Relaxed crystal structures

KCrSe2 (R3m), relaxed in r2SCAN:
{"group": "R3m", "cell": {"a": 3.821, "c": 22.397}, "sites": [["K", "3a", 0, 0, 0], ["Cr", "3a", 0, 0, 0.1682], ["Se", "3a", 0, 0, 0.5613], ["Se", "3a", 0, 0, 0.7746]]}

Cr4Se3S (P2), relaxed in r2SCAN:
{"group": "P2", "cell": {"a": 3.977, "b": 6.172, "c": 6.203, "beta": 100.33}, "sites": [["Cr", "2e", -0.0054, 0, 0.2462], ["Cr", "2e", 0.4794, 0.4865, 0.2445], ["S", "1a", 0, 0.3111, 0], ["Se", "1c", 0.5, 0.8159, 0], ["Se", "1b", 0, 0.6643, 0.5], ["Se", "1d", 0.5, 0.1633, 0.5]]}

Cr2V3Se6 (P-31m), relaxed in r2SCAN:
{"group": "P-31m", "cell": {"a": 6.368, "c": 5.929}, "sites": [["V", "1a", 0, 0, 0], ["V", "2c", "1/3", "2/3", 0], ["Cr", "2d", "1/3", "2/3", 0.5], ["Se", "6k", 0.3314, 0, 0.2561]]}

Cr2V3Se6 (P-31m), relaxed in r2SCAN:
{"group": "P-31m", "cell": {"a": 6.338, "c": 6.066}, "sites": [["V", "1a", 0, 0, 0], ["Cr", "2c", "1/3", "2/3", 0], ["V", "2d", "1/3", "2/3", 0.5], ["Se", "6k", 0.3353, 0, 0.2423]]}

Cr2V3Se6 (R3), relaxed in r2SCAN:
{"group": "R3", "cell": {"a": 6.348, "c": 18.032}, "sites": [["Cr", "3a", 0, 0, 0.1675], ["V", "3a", 0, 0, 0.3338], ["Cr", "3a", 0, 0, 0.4983], ["V", "3a", 0, 0, 0.6742], ["V", "3a", 0, 0, 0.8362], ["Se", "9b", 0.3212, -0.0064, 0.086], ["Se", "9b", 0.6625, 0.005, 0.9152]]}

Cr2V3Se6 (R3), relaxed in r2SCAN:
{"group": "R3", "cell": {"a": 6.416, "c": 17.828}, "sites": [["Cr", "3a", 0, 0, 0.16], ["Cr", "3a", 0, 0, 0.3409], ["V", "3a", 0, 0, 0.5022], ["V", "3a", 0, 0, 0.6609], ["V", "3a", 0, 0, 0.8459], ["Se", "9b", 0.3437, 0.01, 0.0858], ["Se", "9b", 0.6486, -0.0202, 0.9186]]}
